Relaxed structures: F-43m InSb(111)A on P63/mmc MoTe2(0001)

4 cells of InSb(111)A on 7 of MoTe2(0001), with [1-10] along [5-4-10]; the film is strained by +1.6% and +1.6% in the plane and −0.9% along its normal. The learned potential PET-MAD placed the film on the substrate, for up to three pairs of terminations. DFT then relaxed up to 6 Å on each side of the interface, with the rest of the substrate held and the rest of the film rigid, and the same atoms of each slab alone.

The strained slab of F-43m InSb(111)A alone (24 In and 24 Sb atoms), relaxed in r2SCAN+rVV10:
48
Lattice="-1.7729 9.2123 0 -7.0916 -6.1415 0 0 0 34.56" pbc="T T F"
In -7.263 -4.958 6.568
Sb -5.896 -2.485 6.574
In -8.052 -0.698 6.567
Sb -2.799 0.143 6.571
Sb -7.098 2.063 6.624
In -4.218 2.586 6.568
Sb -3.761 5.375 6.573
In -6.215 -2.564 9.431
In -2.682 0.488 9.427
In -3.568 5.119 9.43
In -7.107 2.043 9.498
Sb -5.335 -0.012 10.39
Sb -1.793 3.06 10.366
Sb -6.22 4.608 10.389
Sb -2.681 7.667 10.39
In -5.347 -0.008 13.211
In -1.801 3.063 13.211
In -6.233 4.599 13.211
In -2.687 7.669 13.211
Sb -7.119 -5.126 14.112
Sb -3.573 -2.055 14.112
Sb -8.006 -0.519 14.112
Sb -4.46 2.551 14.112
In -7.12 -5.126 16.944
In -3.574 -2.055 16.944
In -8.006 -0.519 16.944
In -4.46 2.551 16.944
Sb -6.233 -2.567 17.845
Sb -2.687 0.504 17.845
Sb -7.119 2.04 17.845
Sb -3.573 5.11 17.845
In -6.233 -2.567 20.677
In -2.687 0.504 20.677
In -7.12 2.039 20.677
In -3.574 5.11 20.677
Sb -5.346 -0.008 21.578
Sb -1.8 3.063 21.578
Sb -6.233 4.599 21.578
Sb -2.687 7.669 21.578
In -5.433 0.072 24.433
In -1.81 3.052 24.45
In -6.281 4.472 24.434
In -2.575 7.682 24.434
Sb -3.579 -2.066 25.048
Sb -7.139 -5.123 25.432
Sb -8.019 -0.548 25.431
Sb -4.45 2.541 25.435
In -3.602 -2.048 27.984

The interface (24 In, 28 Mo, 24 Sb and 56 Te atoms), relaxed in r2SCAN+rVV10:
132
Lattice="-1.7729 9.2123 0 -7.0916 -6.1415 0 0 0 64" pbc="T T F"
Te -7.097 -2.047 7.495
Te -3.551 -2.047 7.495
Te -5.324 1.024 7.495
Te -1.778 1.024 7.495
Te -7.097 4.094 7.495
Te -3.551 4.094 7.495
Te -1.778 7.165 7.495
Mo -7.099 -4.094 9.284
Mo -5.326 -1.023 9.284
Mo -1.78 -1.023 9.284
Mo -7.099 2.048 9.284
Mo -3.553 2.048 9.284
Mo -5.326 5.119 9.284
Mo -1.78 5.119 9.284
Te -7.098 -2.047 11.078
Te -3.552 -2.047 11.078
Te -5.325 1.023 11.078
Te -1.779 1.023 11.078
Te -7.098 4.094 11.078
Te -3.552 4.094 11.078
Te -1.779 7.165 11.078
Te -7.092 -4.094 14.556
Te -5.319 -1.024 14.556
Te -1.773 -1.024 14.556
Te -7.092 2.047 14.556
Te -3.546 2.047 14.556
Te -5.319 5.118 14.556
Te -1.773 5.118 14.556
Mo -7.092 -2.047 16.352
Mo -3.546 -2.047 16.352
Mo -5.319 1.024 16.352
Mo -1.773 1.024 16.352
Mo -7.092 4.094 16.352
Mo -3.546 4.094 16.352
Mo -1.773 7.165 16.352
Te -7.092 -4.094 18.147
Te -5.319 -1.024 18.147
Te -1.773 -1.024 18.147
Te -7.092 2.047 18.147
Te -3.546 2.047 18.147
Te -5.319 5.118 18.147
Te -1.773 5.118 18.147
Te -7.092 -2.047 21.676
Te -3.546 -2.047 21.676
Te -5.319 1.024 21.676
Te -1.773 1.024 21.676
Te -7.092 4.094 21.676
Te -3.546 4.094 21.676
Te -1.773 7.165 21.676
Mo -7.092 -4.094 23.471
Mo -5.319 -1.024 23.471
Mo -1.773 -1.024 23.471
Mo -7.092 2.047 23.471
Mo -3.546 2.047 23.471
Mo -5.319 5.118 23.471
Mo -1.773 5.118 23.471
Te -7.092 -2.047 25.267
Te -3.546 -2.047 25.267
Te -5.319 1.024 25.267
Te -1.773 1.024 25.267
Te -7.092 4.094 25.267
Te -3.546 4.094 25.267
Te -1.773 7.165 25.267
Te -7.081 -4.087 28.738
Te -5.312 -1.022 28.705
Te -1.774 -1.02 28.74
Te -7.081 2.043 28.738
Te -3.525 2.06 28.726
Te -5.311 5.103 28.725
Te -1.782 5.128 28.725
Mo -3.566 -2.069 30.507
Mo -7.09 -2.014 30.506
Mo -5.28 1.011 30.507
Mo -1.768 1.035 30.532
Mo -7.077 4.093 30.531
Mo -3.541 4.097 30.538
Mo -1.772 7.161 30.53
Te -7.079 -4.059 32.293
Te -5.311 -1.023 32.316
Te -1.794 -1.032 32.291
Te -7.061 2.029 32.293
Te -3.537 2.049 32.331
Te -5.316 5.118 32.333
Te -1.766 5.124 32.33
Sb -1.783 9.181 34.821
In -1.585 1.718 36.648
In -6.581 3.527 36.653
In -2.5 6.99 36.689
In -5.324 -1.039 37.213
Sb -4.426 1.637 37.449
Sb -0.994 4.546 37.446
Sb -5.234 6.06 37.451
Sb -0.007 0.01 38.317
In -4.424 1.569 40.391
In -0.915 4.6 40.387
In -5.298 6.12 40.39
In -7.09 -6.139 41.005
Sb -6.203 -3.577 41.43
Sb -2.657 -0.507 41.43
Sb -7.09 1.029 41.43
Sb -3.544 4.1 41.43
In -6.204 -3.577 44.262
In -2.658 -0.507 44.262
In -7.09 1.029 44.262
In -3.544 4.1 44.262
Sb -5.317 -1.018 45.163
Sb -1.771 2.052 45.163
Sb -6.203 3.588 45.163
Sb -2.657 6.659 45.163
In -5.317 -1.018 47.995
In -1.771 2.052 47.995
In -6.204 3.588 47.995
In -2.658 6.659 47.995
Sb -7.09 -6.136 48.896
Sb -3.544 -3.065 48.896
Sb -7.976 -1.53 48.896
Sb -4.43 1.541 48.896
In -7.09 -6.136 51.727
In -3.544 -3.066 51.727
In -7.977 -1.53 51.727
In -4.431 1.541 51.727
Sb -6.192 -3.593 52.639
Sb -2.658 -0.508 52.579
Sb -7.083 1.045 52.639
Sb -3.562 4.093 52.639
In -6.624 -3.102 55.391
In -2.659 -0.515 55.401
In -7.3 0.403 55.384
In -2.914 4.209 55.388
Sb -2.713 6.707 56.646
Sb -5.235 -1.014 56.652
Sb -1.801 1.966 56.653

The strained slab of F-43m InSb(111)A alone (24 In and 24 Sb atoms), relaxed in r2SCAN+rVV10:
48
Lattice="-1.7729 9.2123 0 -7.0916 -6.1415 0 0 0 35.84" pbc="T T F"
Sb -0.02 -0.009 6.802
In -1.507 1.692 8.787
In -6.668 3.478 8.792
In -2.526 7.088 8.793
In -5.342 -1.039 9.463
Sb -4.414 1.641 9.603
Sb -1.028 4.575 9.602
Sb -5.259 6.04 9.604
Sb -0.023 0 10.513
In -4.435 1.587 12.548
In -0.939 4.609 12.544
In -5.31 6.121 12.546
In -0.014 0.012 13.198
Sb -6.219 -3.569 13.601
Sb -2.674 -0.498 13.601
Sb -7.106 1.037 13.601
Sb -3.56 4.108 13.601
In -6.22 -3.569 16.432
In -2.674 -0.498 16.432
In -7.106 1.037 16.432
In -3.561 4.108 16.432
Sb -5.333 -1.01 17.333
Sb -1.787 2.061 17.333
Sb -6.219 3.596 17.333
Sb -2.674 6.667 17.333
In -5.333 -1.01 20.165
In -1.788 2.061 20.165
In -6.22 3.596 20.165
In -2.674 6.667 20.165
Sb -3.56 -3.057 21.066
Sb -0.014 0.014 21.066
Sb -4.447 1.549 21.066
Sb -0.901 4.62 21.066
In -3.561 -3.057 23.898
In -0.015 0.014 23.898
In -4.447 1.549 23.898
In -0.901 4.62 23.898
Sb -2.674 -0.5 24.75
Sb -6.208 -3.584 24.809
Sb -7.099 1.054 24.809
Sb -3.579 4.102 24.809
In -6.64 -3.094 27.561
In -2.675 -0.506 27.571
In -7.316 0.412 27.554
In -2.93 4.218 27.558
Sb -5.251 -1.006 28.823
Sb -1.817 1.975 28.823
Sb -2.729 6.715 28.817
